Relaxed point defects in GaNb7 (Im-3m)

Each is one defect in a periodic cell, named by the atoms that it adds and removes. Nearby atoms may have rearranged, and its site needn't be the most stable one. Unless it was free, the lattice is the bulk crystal's, which may come from another functional.

One Nb vacancy (Ga6Nb41), relaxed in r2SCAN:
47
Lattice="-6.5603 0 6.5603 3.2801 -9.8404 3.2801 13.1206 -19.6809 13.1206" pbc="T T T"
Nb 1.653 -4.9 1.695
Nb 0 -3.304 3.28
Ga 3.294 -9.806 3.367
Nb 4.932 -11.481 4.944
Nb 1.689 -8.089 5.044
Nb 4.881 -8.093 5.044
Nb -0.004 -9.811 6.55
Ga 6.574 -13.155 6.647
Nb 3.28 -9.871 6.56
Ga -0.178 -6.56 6.556
Nb -3.28 -3.291 6.56
Nb 1.68 -8.093 8.077
Nb 1.628 -11.481 8.176
Nb 4.92 -11.48 8.2
Nb -1.649 -8.224 8.248
Nb 4.969 -14.872 8.324
Nb 8.161 -14.868 8.324
Nb 3.276 -13.15 9.83
Nb 6.56 -13.09 9.84
Nb 0 -9.826 9.84
Ga 3.266 -9.806 9.754
Nb -3.278 -6.56 9.838
Nb 9.845 -19.651 9.851
Nb 8.151 -17.929 11.357
Nb 4.96 -14.868 11.357
Nb 8.151 -14.872 11.357
Nb 11.492 -21.321 11.504
Nb 11.493 -18.061 11.535
Nb 1.631 -14.737 11.528
Nb 1.64 -11.48 11.48
Nb 13.125 -22.991 13.131
Nb 9.84 -19.657 13.121
Nb 3.28 -16.401 13.121
Nb 6.558 -16.401 13.123
Nb 3.28 -13.135 13.121
Nb 8.189 -21.321 14.737
Nb 4.929 -18.064 14.713
Nb 8.187 -18.061 14.706
Nb 4.929 -14.737 14.713
Nb 11.48 -21.321 14.761
Ga 9.826 -22.995 16.314
Nb 13.121 -26.241 16.401
Nb 6.56 -19.67 16.401
Ga 3.458 -16.401 16.405
Nb 11.468 -24.581 17.986
Nb 8.2 -21.321 18.041
Nb 9.84 -26.241 19.681
